Relaxed structures from a DFT study of the etch step (*O)3Si(CH3) + HF(g) + NH3(g) → (*O)3SiF + CH4(g) + NH3(g) (HF replacing CH3, with NH3 as the proton's relay) on amorphous SiO2 with 4.1 Si-CH3 per nm²

They can include metastable forms, forms that only their symmetry keeps from distorting, and reference structures, such as a clean host or a free molecule. Many lattices were held, and may come from another functional. Learned potentials proposed many of the starting structures, and made any amorphous part.

A slab (6 C, 1 F, 28 H, 1 N, 54 O and 29 Si atoms), relaxed in r2SCAN+rVV10 with the first 34 atoms held:
119
Lattice="12.0481 0 0 -0.1842 12.0409 0 0 0 27.5" pbc="T T F"
H 6.495 8.504 6
H 1.397 2.37 6.221
H 5.891 4.253 6.189
H 11.44 11.547 6.235
O 0.269 11.591 6.618
O 0.771 2.226 6.933
O 8.161 3.645 7.092
H 10.633 4.226 7.212
Si 6.606 3.958 7.436
Si 6.571 8.685 7.449
Si 0.771 0.764 7.654
O 7.192 10.182 7.743
H 2.94 4.14 7.884
Si 9.444 3.98 8.027
O 5.941 2.668 8.148
O 7.549 7.546 8.092
O 5.076 8.57 8.086
O 2.237 0.405 8.21
O 6.488 5.182 8.481
O 9.145 0.083 8.704
O 11.695 0.874 8.784
O 9.067 5.368 8.81
O 3.884 10.753 8.875
O 9.703 2.679 8.951
Si 7.654 6.183 8.968
Si 7.948 10.878 9
Si 3.326 0.06 9.347
Si 10.2 1.178 9.301
Si 4.285 9.267 9.312
O 8.806 9.659 9.647
O 2.968 8.441 9.835
O 6.863 11.426 10.101
O 5.329 9.28 10.562
O 2.308 11.819 10.685
Si 3.005 4.305 9.332
O 3.012 5.9 9.472
O 4.468 1.165 9.667
Si 5.368 2.517 9.673
O 4.361 3.735 9.993
O 1.776 3.642 10.172
O 7.334 6.459 10.531
Si 2.861 7.027 10.588
O 6.519 2.645 10.814
O 10.382 1.103 10.897
Si 9.213 9.493 11.208
O 1.432 6.784 11.326
O 10.695 10.059 11.434
O 11.717 3.292 11.623
O 4.144 7.036 11.595
Si 1.278 3.351 11.684
O 9.048 7.98 11.722
Si 7.124 11.494 11.714
O 9.038 3.175 11.803
O 7.993 0.871 11.945
Si 10.438 2.34 11.946
Si 4.993 8.401 11.914
Si 7.598 2.422 12.024
Si 7.712 7.089 11.97
Si 2.015 0.315 12.122
O 8.183 10.353 12.097
O 1.986 1.962 12.227
O 0.346 11.848 12.384
O 6.427 7.962 12.518
O 1.708 4.582 12.707
Si 1.201 6.156 12.808
O 3.99 9.287 12.829
Si 11.427 10.615 12.762
O 5.921 11.343 12.789
O 8.066 6.001 13.086
O 0.306 9.359 13.205
O 2.823 11.722 13.261
O 10.72 1.756 13.413
O 11.758 6.189 13.445
O 7.061 2.728 13.507
O 1.982 7.223 13.777
Si 3.414 10.327 13.924
O 10.369 11.189 13.852
H 3.108 2.872 14.057
H 10.406 4.322 14.11
H 8.95 3.42 14.31
Si 1.172 8.561 14.313
H 3.624 1.338 14.408
Si 10.14 0.645 14.465
Si 6.028 11.279 14.459
O 8.567 0.908 14.636
Si 8.59 5.831 14.633
C 9.509 4.241 14.728
H 8.295 10.274 14.689
N 3.533 2.289 14.777
H 6.987 9.098 14.801
O 2.274 9.611 14.833
O 4.575 10.703 14.942
Si 7.195 1.974 15.019
Si 11.352 6.637 15.004
O 9.765 6.947 14.999
O 6.125 0.727 15.06
H 4.534 2.656 15.065
C 7.295 10.109 15.081
O 0.104 8.022 15.396
F 5.774 3.086 15.47
H 2.923 2.267 15.589
H 6.423 5.297 15.638
H 6.696 7.048 15.591
H 9.804 3.987 15.744
H 0.109 0.546 15.842
H -0.026 4.373 15.813
C 7.171 6.081 15.779
C 11.111 0.809 16.03
C -0.046 5.388 16.213
H 7.325 10.163 16.174
H 11.077 1.829 16.423
H 0.974 5.682 16.478
C 7.857 2.508 16.689
H 10.739 0.134 16.805
H 7.496 6.066 16.823
H 8.881 2.195 16.885
H 7.752 3.575 16.879
H 11.417 5.376 17.136
H 7.205 2.004 17.413

A slab (6 C, 1 F, 28 H, 1 N, 54 O and 29 Si atoms), relaxed in r2SCAN+rVV10 with the first 34 atoms held:
119
Lattice="12.0481 0 0 -0.1842 12.0409 0 0 0 27.5" pbc="T T F"
H 6.495 8.504 6
H 1.397 2.37 6.221
H 5.891 4.253 6.189
H 11.44 11.547 6.235
O 0.269 11.591 6.618
O 0.771 2.226 6.933
O 8.161 3.645 7.092
H 10.633 4.226 7.212
Si 6.606 3.958 7.436
Si 6.571 8.685 7.449
Si 0.771 0.764 7.654
O 7.192 10.182 7.743
H 2.94 4.14 7.884
Si 9.444 3.98 8.027
O 5.941 2.668 8.148
O 7.549 7.546 8.092
O 5.076 8.57 8.086
O 2.237 0.405 8.21
O 6.488 5.182 8.481
O 9.145 0.083 8.704
O 11.695 0.874 8.784
O 9.067 5.368 8.81
O 3.884 10.753 8.875
O 9.703 2.679 8.951
Si 7.654 6.183 8.968
Si 7.948 10.878 9
Si 3.326 0.06 9.347
Si 10.2 1.178 9.301
Si 4.285 9.267 9.312
O 8.806 9.659 9.647
O 2.968 8.441 9.835
O 6.863 11.426 10.101
O 5.329 9.28 10.562
O 2.308 11.819 10.685
Si 3.001 4.309 9.335
O 2.99 5.902 9.483
O 4.468 1.165 9.66
Si 5.353 2.519 9.661
O 4.371 3.749 9.987
O 1.787 3.628 10.171
O 7.333 6.449 10.53
Si 2.845 7.033 10.599
O 6.523 2.619 10.794
O 10.347 1.09 10.899
Si 9.213 9.48 11.208
O 1.416 6.817 11.341
O 10.689 10.049 11.451
O 11.716 3.288 11.573
O 4.139 7.035 11.593
Si 1.287 3.346 11.688
O 9.045 7.967 11.717
Si 7.106 11.461 11.713
O 9.028 3.153 11.799
Si 10.453 2.345 11.922
Si 4.986 8.397 11.919
O 7.96 0.839 12.038
Si 7.592 2.403 11.988
Si 7.708 7.077 11.971
Si 2.019 0.322 12.128
O 8.181 10.339 12.099
O 1.972 1.957 12.219
O 0.331 11.861 12.348
O 6.426 7.954 12.514
O 1.665 4.598 12.686
Si 1.17 6.158 12.812
Si 11.455 10.613 12.754
O 5.891 11.286 12.767
O 3.997 9.263 12.862
O 8.063 5.984 13.083
O 0.338 9.37 13.201
O 2.782 11.665 13.246
O 10.747 1.786 13.395
O 7.052 2.705 13.496
O 11.722 6.197 13.451
O 1.955 7.208 13.798
Si 3.381 10.316 13.933
O 10.42 11.205 13.873
H 8.922 3.47 14.215
H 10.434 4.277 14.288
Si 1.164 8.552 14.331
Si 5.996 11.22 14.432
Si 10.352 0.671 14.502
Si 8.565 5.824 14.643
H 7.078 9.085 14.7
H 8.304 10.346 14.743
O 8.781 0.98 14.836
Si 7.384 1.795 14.822
C 9.459 4.218 14.773
O 2.276 9.581 14.871
O 6.23 0.703 14.989
Si 11.316 6.645 15.01
O 9.723 6.951 15.004
O 4.551 10.71 14.95
C 7.294 10.094 15.058
O 0.06 8.039 15.39
H 6.329 5.329 15.504
H 0.408 0.866 15.703
H 6.708 7.049 15.681
H 9.59 3.887 15.803
C 7.119 6.039 15.762
H 11.973 4.39 15.87
C 11.4 0.869 15.993
F 7.296 2.758 16.068
C 11.931 5.412 16.247
H 7.246 10.096 16.152
H 11.191 1.811 16.507
H 0.893 5.707 16.545
H 11.244 0.054 16.703
H 7.398 5.87 16.805
H 11.311 5.415 17.148
H 4.318 11.097 17.27
H 5.055 0.573 17.361
H 8.887 0.97 17.73
H 9.027 11.268 17.901
N 4.863 11.725 17.851
H 7.386 11.902 18.196
C 8.637 0.069 18.292
H 4.343 11.865 18.71
H 8.89 0.217 19.342

A slab (6 C, 1 F, 28 H, 1 N, 54 O and 29 Si atoms), relaxed in r2SCAN+rVV10 with the first 34 atoms held:
119
Lattice="12.0481 0 0 -0.1842 12.0409 0 0 0 27.5" pbc="T T F"
H 6.495 8.504 6
H 1.397 2.37 6.221
H 5.891 4.253 6.189
H 11.44 11.547 6.235
O 0.269 11.591 6.618
O 0.771 2.226 6.933
O 8.161 3.645 7.092
H 10.633 4.226 7.212
Si 6.606 3.958 7.436
Si 6.571 8.685 7.449
Si 0.771 0.764 7.654
O 7.192 10.182 7.743
H 2.94 4.14 7.884
Si 9.444 3.98 8.027
O 5.941 2.668 8.148
O 7.549 7.546 8.092
O 5.076 8.57 8.086
O 2.237 0.405 8.21
O 6.488 5.182 8.481
O 9.145 0.083 8.704
O 11.695 0.874 8.784
O 9.067 5.368 8.81
O 3.884 10.753 8.875
O 9.703 2.679 8.951
Si 7.654 6.183 8.968
Si 7.948 10.878 9
Si 3.326 0.06 9.347
Si 10.2 1.178 9.301
Si 4.285 9.267 9.312
O 8.806 9.659 9.647
O 2.968 8.441 9.835
O 6.863 11.426 10.101
O 5.329 9.28 10.562
O 2.308 11.819 10.685
Si 3.003 4.305 9.334
O 2.995 5.899 9.473
O 4.468 1.165 9.662
Si 5.359 2.518 9.667
O 4.37 3.745 9.989
O 1.787 3.62 10.17
O 7.336 6.451 10.53
Si 2.855 7.028 10.592
O 6.518 2.619 10.811
O 10.338 1.087 10.901
Si 9.219 9.484 11.206
O 1.427 6.801 11.331
O 10.698 10.052 11.44
O 11.715 3.269 11.583
O 4.151 7.03 11.581
Si 1.283 3.344 11.687
O 9.049 7.972 11.714
Si 7.108 11.461 11.71
O 9.021 3.147 11.816
Si 10.441 2.334 11.934
Si 4.988 8.395 11.917
Si 7.577 2.409 12.023
Si 7.711 7.083 11.97
Si 2.019 0.314 12.127
O 7.938 0.842 12.059
O 8.195 10.351 12.096
O 1.982 1.956 12.234
O 0.331 11.864 12.357
O 6.431 7.963 12.51
O 1.672 4.589 12.687
O 5.881 11.247 12.742
Si 1.187 6.156 12.809
Si 11.451 10.612 12.753
O 3.985 9.256 12.853
O 8.069 5.995 13.085
O 0.337 9.371 13.198
O 2.793 11.668 13.244
O 10.735 1.774 13.409
O 11.736 6.201 13.435
O 7.049 2.727 13.528
O 1.968 7.218 13.781
Si 3.386 10.308 13.931
O 10.405 11.199 13.864
H 10.389 4.33 14.154
H 2.974 2.329 14.286
H 8.92 3.448 14.297
Si 1.17 8.552 14.324
Si 5.995 11.213 14.403
Si 10.31 0.657 14.505
Si 8.567 5.851 14.647
H 7.09 9.093 14.686
H 8.312 10.354 14.717
O 8.747 0.97 14.844
C 9.479 4.248 14.752
O 6.194 0.702 14.925
Si 7.352 1.837 14.9
O 2.27 9.592 14.864
O 4.558 10.699 14.946
Si 11.344 6.638 15.001
O 9.754 6.951 15.001
C 7.304 10.104 15.041
H 4.208 1.608 15.086
N 3.433 2.261 15.19
O 0.074 8.037 15.386
H 6.282 5.512 15.546
H 3.895 3.634 15.672
H 6.809 7.189 15.668
H 0.339 0.603 15.791
H 2.772 1.84 15.834
H 9.76 3.967 15.766
H -0.057 4.369 15.817
C 7.141 6.151 15.768
C 11.339 0.818 16.02
F 4.218 4.521 15.998
H 7.269 10.094 16.134
C -0.039 5.391 16.197
H 11.275 1.823 16.445
H 6.178 3.32 16.431
H 1.004 5.652 16.407
C 7.131 2.781 16.455
H 7.914 3.493 16.697
H 11.019 0.104 16.785
H 7.416 5.999 16.816
H 11.469 5.415 17.148
H 7.077 2.046 17.265

A slab (6 C, 1 F, 28 H, 1 N, 54 O and 29 Si atoms), relaxed in r2SCAN+rVV10 with the first 34 atoms held:
119
Lattice="12.0481 0 0 -0.1842 12.0409 0 0 0 27.5" pbc="T T F"
H 6.495 8.504 6
H 1.397 2.37 6.221
H 5.891 4.253 6.189
H 11.44 11.547 6.235
O 0.269 11.591 6.618
O 0.771 2.226 6.933
O 8.161 3.645 7.092
H 10.633 4.226 7.212
Si 6.606 3.958 7.436
Si 6.571 8.685 7.449
Si 0.771 0.764 7.654
O 7.192 10.182 7.743
H 2.94 4.14 7.884
Si 9.444 3.98 8.027
O 5.941 2.668 8.148
O 7.549 7.546 8.092
O 5.076 8.57 8.086
O 2.237 0.405 8.21
O 6.488 5.182 8.481
O 9.145 0.083 8.704
O 11.695 0.874 8.784
O 9.067 5.368 8.81
O 3.884 10.753 8.875
O 9.703 2.679 8.951
Si 7.654 6.183 8.968
Si 7.948 10.878 9
Si 3.326 0.06 9.347
Si 10.2 1.178 9.301
Si 4.285 9.267 9.312
O 8.806 9.659 9.647
O 2.968 8.441 9.835
O 6.863 11.426 10.101
O 5.329 9.28 10.562
O 2.308 11.819 10.685
Si 3.002 4.305 9.334
O 2.994 5.899 9.474
O 4.468 1.165 9.662
Si 5.358 2.518 9.666
O 4.369 3.745 9.989
O 1.786 3.62 10.17
O 7.337 6.451 10.531
Si 2.855 7.028 10.592
O 6.517 2.621 10.81
O 10.339 1.087 10.901
Si 9.22 9.485 11.206
O 1.428 6.801 11.333
O 10.698 10.053 11.442
O 11.715 3.268 11.587
O 4.151 7.03 11.581
Si 1.284 3.343 11.687
O 9.049 7.973 11.715
Si 7.108 11.462 11.71
O 9.021 3.148 11.816
Si 10.441 2.334 11.934
Si 4.989 8.395 11.917
Si 7.576 2.411 12.022
Si 7.712 7.083 11.97
Si 2.02 0.313 12.128
O 7.937 0.844 12.058
O 8.197 10.353 12.096
O 1.983 1.956 12.233
O 0.332 11.864 12.359
O 6.432 7.963 12.511
O 1.675 4.588 12.687
O 5.882 11.248 12.742
Si 1.189 6.155 12.811
Si 11.452 10.612 12.755
O 3.986 9.256 12.853
O 8.072 5.996 13.085
O 0.336 9.37 13.2
O 2.794 11.669 13.245
O 10.732 1.773 13.41
O 11.739 6.197 13.441
O 7.046 2.731 13.526
O 1.97 7.218 13.781
Si 3.388 10.308 13.931
O 10.406 11.199 13.868
H 10.394 4.326 14.155
H 3.009 2.361 14.255
H 8.921 3.448 14.293
Si 1.172 8.552 14.326
Si 5.994 11.217 14.403
Si 10.301 0.657 14.505
Si 8.572 5.848 14.647
H 7.076 9.096 14.724
H 8.31 10.347 14.686
O 8.737 0.966 14.838
C 9.482 4.244 14.75
O 6.185 0.707 14.923
Si 7.345 1.84 14.898
O 2.271 9.592 14.864
O 4.559 10.698 14.946
Si 11.348 6.636 15.007
O 9.758 6.948 15.005
C 7.309 10.115 15.043
H 4.213 1.621 15.084
N 3.443 2.283 15.171
O 0.078 8.035 15.389
H 6.283 5.512 15.536
H 3.899 3.648 15.673
H 6.821 7.183 15.683
H 0.313 0.594 15.82
H 2.759 1.866 15.793
H 9.759 3.962 15.765
C 7.145 6.141 15.769
H 11.96 4.366 15.855
C 11.313 0.828 16.03
F 4.218 4.532 16.01
H 7.302 10.138 16.137
C -0.033 5.395 16.208
H 11.257 1.842 16.435
H 6.182 3.329 16.432
H 1.021 5.635 16.382
C 7.131 2.783 16.454
H 7.92 3.488 16.696
H 10.972 0.135 16.804
H 7.416 5.972 16.815
H 11.503 5.457 17.173
H 7.072 2.047 17.262

A slab (6 C, 1 F, 28 H, 1 N, 54 O and 29 Si atoms), relaxed in r2SCAN+rVV10 with the first 34 atoms held:
119
Lattice="12.0481 0 0 -0.1842 12.0409 0 0 0 27.5" pbc="T T F"
H 6.495 8.504 6
H 1.397 2.37 6.221
H 5.891 4.253 6.189
H 11.44 11.547 6.235
O 0.269 11.591 6.618
O 0.771 2.226 6.933
O 8.161 3.645 7.092
H 10.633 4.226 7.212
Si 6.606 3.958 7.436
Si 6.571 8.685 7.449
Si 0.771 0.764 7.654
O 7.192 10.182 7.743
H 2.94 4.14 7.884
Si 9.444 3.98 8.027
O 5.941 2.668 8.148
O 7.549 7.546 8.092
O 5.076 8.57 8.086
O 2.237 0.405 8.21
O 6.488 5.182 8.481
O 9.145 0.083 8.704
O 11.695 0.874 8.784
O 9.067 5.368 8.81
O 3.884 10.753 8.875
O 9.703 2.679 8.951
Si 7.654 6.183 8.968
Si 7.948 10.878 9
Si 3.326 0.06 9.347
Si 10.2 1.178 9.301
Si 4.285 9.267 9.312
O 8.806 9.659 9.647
O 2.968 8.441 9.835
O 6.863 11.426 10.101
O 5.329 9.28 10.562
O 2.308 11.819 10.685
Si 3.003 4.305 9.334
O 2.996 5.899 9.474
O 4.468 1.165 9.662
Si 5.359 2.518 9.667
O 4.369 3.744 9.99
O 1.785 3.621 10.168
O 7.335 6.451 10.53
Si 2.855 7.028 10.593
O 6.517 2.619 10.811
O 10.34 1.088 10.901
Si 9.22 9.484 11.206
O 1.427 6.8 11.332
O 10.698 10.052 11.442
O 11.714 3.272 11.585
O 4.15 7.03 11.582
Si 1.283 3.344 11.685
O 9.048 7.972 11.714
Si 7.109 11.461 11.71
O 9.021 3.148 11.816
Si 10.441 2.336 11.934
Si 4.988 8.396 11.917
Si 7.577 2.409 12.023
Si 7.71 7.084 11.97
Si 2.02 0.314 12.127
O 7.94 0.842 12.057
O 8.196 10.351 12.096
O 1.981 1.956 12.231
O 0.332 11.862 12.36
O 6.431 7.965 12.511
O 1.677 4.587 12.686
O 5.883 11.251 12.744
Si 1.191 6.155 12.811
Si 11.45 10.611 12.755
O 3.985 9.258 12.851
O 8.066 5.998 13.086
O 0.332 9.368 13.203
O 2.796 11.672 13.245
O 10.734 1.777 13.41
O 11.743 6.193 13.445
O 7.046 2.726 13.527
O 1.972 7.219 13.78
Si 3.388 10.31 13.93
O 10.403 11.201 13.864
H 3.04 2.391 14.223
H 10.386 4.328 14.156
H 8.905 3.463 14.289
Si 1.173 8.551 14.326
Si 5.997 11.215 14.405
Si 10.308 0.659 14.505
Si 8.569 5.86 14.647
H 7.085 9.096 14.719
H 8.313 10.353 14.695
O 8.746 0.973 14.846
C 9.473 4.253 14.751
O 6.192 0.704 14.93
Si 7.349 1.839 14.902
O 2.271 9.595 14.862
O 4.56 10.699 14.945
Si 11.343 6.638 15.007
O 9.756 6.962 14.994
C 7.311 10.114 15.045
H 4.225 1.632 15.062
N 3.463 2.304 15.142
O 0.083 8.032 15.392
H 6.279 5.545 15.545
H 3.931 3.658 15.654
H 6.841 7.209 15.701
H 0.336 0.596 15.788
H 2.767 1.895 15.756
H 9.747 3.965 15.765
H 11.962 4.37 15.844
C 7.151 6.162 15.777
C 11.338 0.817 16.019
F 4.26 4.537 16.001
H 7.297 10.132 16.139
C -0.068 5.393 16.219
H 11.28 1.824 16.443
H 6.19 3.351 16.417
H 0.972 5.648 16.449
C 7.128 2.787 16.455
H 7.927 3.479 16.708
H 11.016 0.107 16.786
H 7.426 5.982 16.82
H 11.422 5.424 17.159
H 7.043 2.054 17.263

A slab (6 C, 1 F, 28 H, 1 N, 54 O and 29 Si atoms), relaxed in r2SCAN+rVV10 with the first 34 atoms held:
119
Lattice="12.0481 0 0 -0.1842 12.0409 0 0 0 27.5" pbc="T T F"
H 6.495 8.504 6
H 1.397 2.37 6.221
H 5.891 4.253 6.189
H 11.44 11.547 6.235
O 0.269 11.591 6.618
O 0.771 2.226 6.933
O 8.161 3.645 7.092
H 10.633 4.226 7.212
Si 6.606 3.958 7.436
Si 6.571 8.685 7.449
Si 0.771 0.764 7.654
O 7.192 10.182 7.743
H 2.94 4.14 7.884
Si 9.444 3.98 8.027
O 5.941 2.668 8.148
O 7.549 7.546 8.092
O 5.076 8.57 8.086
O 2.237 0.405 8.21
O 6.488 5.182 8.481
O 9.145 0.083 8.704
O 11.695 0.874 8.784
O 9.067 5.368 8.81
O 3.884 10.753 8.875
O 9.703 2.679 8.951
Si 7.654 6.183 8.968
Si 7.948 10.878 9
Si 3.326 0.06 9.347
Si 10.2 1.178 9.301
Si 4.285 9.267 9.312
O 8.806 9.659 9.647
O 2.968 8.441 9.835
O 6.863 11.426 10.101
O 5.329 9.28 10.562
O 2.308 11.819 10.685
Si 2.999 4.308 9.331
O 3.004 5.901 9.472
O 4.47 1.163 9.661
Si 5.356 2.518 9.667
O 4.36 3.74 9.994
O 1.769 3.634 10.154
O 7.333 6.452 10.531
Si 2.854 7.029 10.591
O 6.506 2.628 10.822
O 10.336 1.086 10.901
Si 9.22 9.483 11.206
O 1.423 6.798 11.322
O 10.699 10.049 11.438
O 11.697 3.284 11.572
O 4.146 7.03 11.587
Si 1.265 3.343 11.666
O 9.044 7.972 11.718
Si 7.106 11.456 11.711
O 9.016 3.145 11.818
Si 10.437 2.334 11.933
Si 4.983 8.401 11.918
Si 7.575 2.406 12.025
Si 7.705 7.085 11.972
Si 2.02 0.319 12.128
O 7.931 0.841 12.055
O 8.2 10.353 12.096
O 1.961 1.959 12.204
O 0.338 11.854 12.357
O 6.424 7.964 12.513
O 1.672 4.585 12.674
O 5.883 11.236 12.743
Si 1.179 6.156 12.8
O 3.97 9.264 12.84
Si 11.458 10.603 12.751
O 8.056 5.993 13.087
O 0.339 9.355 13.184
O 2.802 11.69 13.251
O 10.746 1.771 13.403
O 11.732 6.194 13.429
O 7.047 2.726 13.533
H 4.858 3.318 13.764
O 1.969 7.207 13.776
H 3.222 3.302 13.865
Si 3.385 10.318 13.929
O 10.418 11.193 13.866
H 10.398 4.318 14.142
H 8.927 3.436 14.288
Si 1.173 8.547 14.318
N 4.075 3.078 14.365
Si 5.998 11.206 14.408
Si 10.325 0.654 14.504
H 4.109 2.07 14.495
Si 8.573 5.837 14.643
C 9.488 4.236 14.739
H 7.095 9.086 14.729
H 8.317 10.351 14.712
O 8.756 0.96 14.824
O 6.199 0.696 14.918
Si 7.36 1.819 14.909
O 2.268 9.592 14.853
O 4.564 10.681 14.942
Si 11.345 6.63 15.001
O 9.754 6.942 14.998
C 7.313 10.107 15.052
O 0.075 8.031 15.378
H 6.313 5.433 15.589
H 4.13 3.872 15.668
H 6.774 7.129 15.662
H 0.355 0.733 15.794
H 9.769 3.958 15.754
H 11.968 4.358 15.842
C 7.15 6.109 15.778
C 11.338 0.832 16.024
H 7.289 10.127 16.146
C -0.033 5.387 16.196
H 1.019 5.63 16.38
H 11.183 1.806 16.495
C 7.164 2.748 16.475
H 6.201 3.267 16.504
F 4.201 4.411 16.504
H 7.947 3.466 16.706
H 11.086 0.059 16.754
H 7.442 5.988 16.825
H 11.502 5.442 17.161
H 7.144 1.996 17.271

A slab (5 C, 1 F, 21 H, 54 O and 29 Si atoms), relaxed in r2SCAN+rVV10 with the first 34 atoms held:
110
Lattice="12.0481 0 0 -0.1842 12.0409 0 0 0 27.5" pbc="T T F"
H 6.495 8.504 6
H 1.397 2.37 6.221
H 5.891 4.253 6.189
H 11.44 11.547 6.235
O 0.269 11.591 6.618
O 0.771 2.226 6.933
O 8.161 3.645 7.092
H 10.633 4.226 7.212
Si 6.606 3.958 7.436
Si 6.571 8.685 7.449
Si 0.771 0.764 7.654
O 7.192 10.182 7.743
H 2.94 4.14 7.884
Si 9.444 3.98 8.027
O 5.941 2.668 8.148
O 7.549 7.546 8.092
O 5.076 8.57 8.086
O 2.237 0.405 8.21
O 6.488 5.182 8.481
O 9.145 0.083 8.704
O 11.695 0.874 8.784
O 9.067 5.368 8.81
O 3.884 10.753 8.875
O 9.703 2.679 8.951
Si 7.654 6.183 8.968
Si 7.948 10.878 9
Si 3.326 0.06 9.347
Si 10.2 1.178 9.301
Si 4.285 9.267 9.312
O 8.806 9.659 9.647
O 2.968 8.441 9.835
O 6.863 11.426 10.101
O 5.329 9.28 10.562
O 2.308 11.819 10.685
Si 3.003 4.309 9.334
O 2.997 5.903 9.481
O 4.469 1.164 9.659
Si 5.354 2.518 9.66
O 4.371 3.747 9.988
O 1.787 3.629 10.168
O 7.333 6.449 10.53
Si 2.848 7.032 10.597
O 6.527 2.62 10.79
O 10.347 1.09 10.9
Si 9.213 9.48 11.208
O 1.416 6.816 11.332
O 10.689 10.052 11.446
O 11.718 3.285 11.574
O 4.139 7.036 11.593
Si 1.29 3.345 11.686
O 9.045 7.967 11.717
Si 7.107 11.462 11.713
O 9.032 3.151 11.804
Si 10.456 2.341 11.925
Si 4.986 8.399 11.92
O 7.962 0.84 12.035
Si 7.593 2.403 11.985
Si 7.708 7.077 11.971
Si 2.023 0.322 12.129
O 8.18 10.339 12.098
O 1.977 1.957 12.215
O 0.333 11.863 12.346
O 6.428 7.956 12.512
O 1.666 4.6 12.68
Si 11.458 10.614 12.748
Si 1.168 6.159 12.804
O 5.891 11.293 12.768
O 4 9.268 12.864
O 8.059 5.982 13.083
O 0.342 9.37 13.19
O 2.786 11.665 13.246
O 10.752 1.783 13.4
O 11.717 6.202 13.435
O 7.046 2.706 13.491
O 1.954 7.208 13.789
Si 3.384 10.318 13.94
O 10.421 11.204 13.868
H 8.929 3.461 14.219
H 10.432 4.284 14.28
Si 1.164 8.552 14.323
Si 5.99 11.227 14.432
Si 10.344 0.666 14.5
Si 8.563 5.822 14.641
H 7.064 9.088 14.721
H 8.3 10.337 14.691
O 8.771 0.975 14.823
Si 7.378 1.8 14.817
C 9.46 4.217 14.771
O 2.273 9.58 14.865
O 6.228 0.706 14.997
Si 11.317 6.642 14.998
O 9.724 6.947 14.997
C 7.3 10.103 15.049
O 4.553 10.709 14.958
O 0.055 8.039 15.377
H 6.326 5.331 15.497
H 6.701 7.05 15.68
H 0.358 0.732 15.813
H 9.603 3.889 15.802
H -0.024 4.389 15.818
C 7.115 6.041 15.76
C 11.34 0.846 16.029
F 7.309 2.768 16.06
H 7.299 10.117 16.143
C 11.946 5.399 16.221
H 11.187 1.827 16.487
H 0.894 5.714 16.545
H 11.066 0.083 16.763
H 7.389 5.869 16.804
H 11.312 5.361 17.112

A slab (5 C, 1 F, 21 H, 54 O and 29 Si atoms), relaxed in r2SCAN+rVV10 with the first 34 atoms held:
110
Lattice="12.0481 0 0 -0.1842 12.0409 0 0 0 27.5" pbc="T T F"
H 6.495 8.504 6
H 1.397 2.37 6.221
H 5.891 4.253 6.189
H 11.44 11.547 6.235
O 0.269 11.591 6.618
O 0.771 2.226 6.933
O 8.161 3.645 7.092
H 10.633 4.226 7.212
Si 6.606 3.958 7.436
Si 6.571 8.685 7.449
Si 0.771 0.764 7.654
O 7.192 10.182 7.743
H 2.94 4.14 7.884
Si 9.444 3.98 8.027
O 5.941 2.668 8.148
O 7.549 7.546 8.092
O 5.076 8.57 8.086
O 2.237 0.405 8.21
O 6.488 5.182 8.481
O 9.145 0.083 8.704
O 11.695 0.874 8.784
O 9.067 5.368 8.81
O 3.884 10.753 8.875
O 9.703 2.679 8.951
Si 7.654 6.183 8.968
Si 7.948 10.878 9
Si 3.326 0.06 9.347
Si 10.2 1.178 9.301
Si 4.285 9.267 9.312
O 8.806 9.659 9.647
O 2.968 8.441 9.835
O 6.863 11.426 10.101
O 5.329 9.28 10.562
O 2.308 11.819 10.685
Si 3.002 4.308 9.335
O 2.993 5.902 9.482
O 4.469 1.165 9.659
Si 5.354 2.519 9.661
O 4.372 3.748 9.988
O 1.787 3.627 10.169
O 7.333 6.45 10.529
Si 2.847 7.032 10.598
O 6.527 2.62 10.791
O 10.347 1.09 10.9
Si 9.215 9.481 11.207
O 1.417 6.816 11.338
O 10.691 10.052 11.443
O 11.72 3.284 11.577
O 4.14 7.036 11.592
Si 1.291 3.345 11.688
O 9.046 7.968 11.717
Si 7.107 11.461 11.712
O 9.032 3.151 11.806
Si 10.457 2.342 11.926
Si 4.987 8.398 11.92
O 7.961 0.84 12.037
Si 7.593 2.403 11.987
Si 7.709 7.078 11.97
Si 2.025 0.322 12.13
O 8.183 10.341 12.098
O 1.979 1.957 12.217
O 0.335 11.863 12.349
O 6.428 7.955 12.514
O 1.67 4.598 12.682
Si 11.46 10.613 12.746
Si 1.173 6.157 12.81
O 5.892 11.288 12.766
O 4 9.265 12.864
O 8.063 5.979 13.077
O 0.344 9.368 13.185
O 2.791 11.667 13.246
O 10.752 1.782 13.402
O 11.724 6.193 13.448
O 7.049 2.706 13.493
O 1.957 7.208 13.794
Si 3.387 10.318 13.939
O 10.42 11.2 13.864
H 8.926 3.467 14.219
H 10.435 4.279 14.302
Si 1.165 8.554 14.322
Si 5.993 11.223 14.43
Si 10.345 0.662 14.499
Si 8.564 5.826 14.637
H 7.075 9.088 14.721
H 8.306 10.343 14.699
O 8.774 0.974 14.828
Si 7.38 1.797 14.818
C 9.457 4.218 14.779
O 2.274 9.583 14.864
O 6.231 0.702 14.994
Si 11.317 6.65 15.005
O 9.723 6.953 14.993
O 4.557 10.704 14.957
C 7.305 10.104 15.05
O 0.055 8.048 15.377
H 6.372 5.265 15.562
H 6.628 7.015 15.574
C 7.111 6.05 15.746
H 0.366 0.723 15.798
H 9.581 3.888 15.811
H 11.931 4.395 15.912
C 11.35 0.833 16.024
F 7.305 2.761 16.063
H 7.297 10.119 16.144
C 11.938 5.43 16.252
H 11.198 1.808 16.492
H 0.921 5.699 16.501
H 11.084 0.061 16.751
H 7.402 5.998 16.799
H 11.356 5.49 17.177
